Relaxed point defects in Co25Ru4 (I-43m)

Each is one defect in a periodic cell, named by the atoms that it adds and removes. Nearby atoms may have rearranged, and its site needn't be the most stable one. Unless it was free, the lattice is the bulk crystal's, which may come from another functional.

Pt in place of one Co atom (Co49PtRu8, net moment 103.7 μB), relaxed in r2SCAN:
58
Lattice="0 0 -8.6889 0 8.6889 0 8.6889 0 0" pbc="T T T"
Co 3.115 3.115 -8.366
Co 5.574 5.574 -8.366
Co 2.466 0.799 -7.89
Co 0.799 2.466 -7.89
Co 7.89 6.223 -7.89
Co 6.223 7.89 -7.89
Co 4.665 1.233 -7.456
Co 7.456 4.024 -7.456
Co 1.233 4.665 -7.456
Co 4.024 7.456 -7.456
Ru 7.087 1.602 -7.087
Ru 1.602 7.087 -7.087
Co 5.137 3.552 -6.799
Co 3.552 5.137 -6.799
Co 0.799 0.799 -6.223
Co 7.89 7.89 -6.223
Ru 2.777 2.777 -5.912
Ru 5.912 5.912 -5.912
Co 3.115 0.323 -5.574
Co 0.323 3.115 -5.574
Co 8.366 5.574 -5.574
Co 5.574 8.366 -5.574
Co 5.137 1.889 -5.137
Co 6.799 3.552 -5.137
Co 1.889 5.137 -5.137
Co 3.552 6.799 -5.137
Co 7.456 1.233 -4.665
Co 1.233 7.456 -4.665
Co 4.344 4.344 -4.344
Co 1.233 1.233 -4.024
Co 7.456 7.456 -4.024
Co 3.552 1.889 -3.552
Co 1.889 3.552 -3.552
Co 6.799 5.137 -3.552
Co 5.137 6.799 -3.552
Co 5.574 0.323 -3.115
Co 8.366 3.115 -3.115
Co 0.323 5.574 -3.115
Co 3.115 8.366 -3.115
Ru 5.912 2.777 -2.777
Ru 2.777 5.912 -2.777
Co 7.89 0.799 -2.466
Co 0.799 7.89 -2.466
Co 3.552 3.552 -1.889
Co 5.137 5.137 -1.889
Ru 1.602 1.602 -1.602
Ru 7.087 7.087 -1.602
Co 4.024 1.233 -1.233
Co 1.233 4.024 -1.233
Co 7.456 4.665 -1.233
Co 4.665 7.456 -1.233
Co 6.223 0.799 -0.799
Co 7.89 2.466 -0.799
Co 0.799 6.223 -0.799
Co 2.466 7.89 -0.799
Co 5.574 3.115 -0.323
Co 3.115 5.574 -0.323
Pt 0 0 0

Pt in place of one Ru atom (Co50PtRu7, net moment 103.4 μB), relaxed in r2SCAN:
58
Lattice="0 0 -8.6889 0 8.6889 0 8.6889 0 0" pbc="T T T"
Co 0.004 0.004 -8.685
Co 3.122 3.122 -8.413
Co 5.572 5.572 -8.364
Co 2.455 0.796 -7.893
Co 0.796 2.455 -7.893
Co 7.894 6.234 -7.896
Co 6.234 7.894 -7.896
Co 4.661 1.237 -7.452
Co 7.461 4.023 -7.46
Co 1.237 4.661 -7.452
Co 4.023 7.461 -7.46
Ru 7.118 1.568 -7.121
Ru 1.568 7.118 -7.121
Co 5.139 3.548 -6.797
Co 3.548 5.139 -6.797
Co 0.796 0.796 -6.234
Co 7.898 7.898 -6.232
Pt 2.763 2.763 -5.926
Ru 5.919 5.919 -5.922
Co 3.122 0.276 -5.567
Co 0.276 3.122 -5.567
Co 8.366 5.58 -5.578
Co 5.58 8.366 -5.578
Co 5.139 1.892 -5.141
Co 6.79 3.555 -5.134
Co 1.892 5.139 -5.141
Co 3.555 6.79 -5.134
Co 7.461 1.229 -4.666
Co 1.229 7.461 -4.666
Co 4.358 4.358 -4.331
Co 1.237 1.237 -4.028
Co 7.459 7.459 -4.021
Co 3.548 1.892 -3.55
Co 1.892 3.548 -3.55
Co 6.801 5.141 -3.548
Co 5.141 6.801 -3.548
Co 5.572 0.325 -3.117
Co 8.366 3.111 -3.109
Co 0.325 5.572 -3.117
Co 3.111 8.366 -3.109
Ru 5.919 2.767 -2.77
Ru 2.767 5.919 -2.77
Co 7.894 0.793 -2.455
Co 0.793 7.894 -2.455
Co 3.555 3.555 -1.899
Co 5.141 5.141 -1.888
Ru 1.568 1.568 -1.571
Ru 7.12 7.12 -1.569
Co 4.023 1.229 -1.228
Co 1.229 4.023 -1.228
Co 7.459 4.668 -1.23
Co 4.668 7.459 -1.23
Co 6.234 0.793 -0.795
Co 7.898 2.457 -0.791
Co 0.793 6.234 -0.795
Co 2.457 7.898 -0.791
Co 5.58 3.111 -0.323
Co 3.111 5.58 -0.323

V in place of one Co atom (Co49Ru8V, net moment 99.7 μB), relaxed in r2SCAN:
58
Lattice="0 0 -8.6889 0 8.6889 0 8.6889 0 0" pbc="T T T"
Co 3.113 3.113 -8.37
Co 5.576 5.576 -8.37
Co 2.472 0.8 -7.889
Co 0.8 2.472 -7.889
Co 7.889 6.217 -7.889
Co 6.217 7.889 -7.889
Co 4.674 1.234 -7.455
Co 7.455 4.014 -7.455
Co 1.234 4.674 -7.455
Co 4.014 7.455 -7.455
Ru 7.126 1.563 -7.126
Ru 1.563 7.126 -7.126
Co 5.138 3.551 -6.8
Co 3.551 5.138 -6.8
Co 0.8 0.8 -6.217
Co 7.889 7.889 -6.217
Ru 2.775 2.775 -5.914
Ru 5.914 5.914 -5.914
Co 3.113 0.319 -5.576
Co 0.319 3.113 -5.576
Co 8.37 5.576 -5.576
Co 5.576 8.37 -5.576
Co 5.138 1.889 -5.138
Co 6.8 3.551 -5.138
Co 1.889 5.138 -5.138
Co 3.551 6.8 -5.138
Co 7.455 1.234 -4.674
Co 1.234 7.455 -4.674
Co 4.344 4.344 -4.344
Co 1.234 1.234 -4.014
Co 7.455 7.455 -4.014
Co 3.551 1.889 -3.551
Co 1.889 3.551 -3.551
Co 6.8 5.138 -3.551
Co 5.138 6.8 -3.551
Co 5.576 0.319 -3.113
Co 8.37 3.113 -3.113
Co 0.319 5.576 -3.113
Co 3.113 8.37 -3.113
Ru 5.914 2.775 -2.775
Ru 2.775 5.914 -2.775
Co 7.889 0.8 -2.472
Co 0.8 7.889 -2.472
Co 3.551 3.551 -1.889
Co 5.138 5.138 -1.889
Ru 1.563 1.563 -1.563
Ru 7.126 7.126 -1.563
Co 4.014 1.234 -1.234
Co 1.234 4.014 -1.234
Co 7.455 4.674 -1.234
Co 4.674 7.455 -1.234
Co 6.217 0.8 -0.8
Co 7.889 2.472 -0.8
Co 0.8 6.217 -0.8
Co 2.472 7.889 -0.8
Co 5.576 3.113 -0.319
Co 3.113 5.576 -0.319
V 0 0 0

V in place of one Ru atom (Co50Ru7V, net moment 100.3 μB), relaxed in r2SCAN:
58
Lattice="0 0 -8.6889 0 8.6889 0 8.6889 0 0" pbc="T T T"
Co 0.001 0.001 -8.688
Co 5.574 5.574 -8.365
Co 3.112 3.112 -8.346
Co 2.452 0.793 -7.896
Co 0.793 2.452 -7.896
Co 7.894 6.231 -7.895
Co 6.231 7.894 -7.895
Co 4.664 1.237 -7.451
Co 7.464 4.02 -7.456
Co 1.237 4.664 -7.451
Co 4.02 7.464 -7.456
Ru 7.123 1.572 -7.117
Ru 1.572 7.123 -7.117
Co 5.134 3.549 -6.796
Co 3.549 5.134 -6.796
Co 0.793 0.793 -6.237
Co 7.891 7.891 -6.231
V 2.768 2.768 -5.92
Ru 5.912 5.912 -5.913
Co 3.112 0.343 -5.577
Co 0.343 3.112 -5.577
Co 8.371 5.572 -5.578
Co 5.572 8.371 -5.578
Co 5.134 1.893 -5.14
Co 6.807 3.546 -5.143
Co 1.893 5.134 -5.14
Co 3.546 6.807 -5.143
Co 7.464 1.232 -4.669
Co 1.232 7.464 -4.669
Co 4.339 4.339 -4.35
Co 1.237 1.237 -4.025
Co 7.455 7.455 -4.022
Co 3.549 1.893 -3.555
Co 1.893 3.549 -3.555
Co 6.802 5.136 -3.553
Co 5.136 6.802 -3.553
Co 5.574 0.324 -3.114
Co 8.371 3.111 -3.117
Co 0.324 5.574 -3.114
Co 3.111 8.371 -3.117
Ru 5.912 2.776 -2.777
Ru 2.776 5.912 -2.777
Co 7.894 0.794 -2.458
Co 0.794 7.894 -2.458
Co 3.546 3.546 -1.882
Co 5.136 5.136 -1.887
Ru 1.572 1.572 -1.566
Ru 7.12 7.12 -1.568
Co 4.02 1.232 -1.225
Co 1.232 4.02 -1.225
Co 7.455 4.667 -1.234
Co 4.667 7.455 -1.234
Co 6.231 0.794 -0.795
Co 7.891 2.458 -0.797
Co 0.794 6.231 -0.795
Co 2.458 7.891 -0.797
Co 5.572 3.111 -0.318
Co 3.111 5.572 -0.318
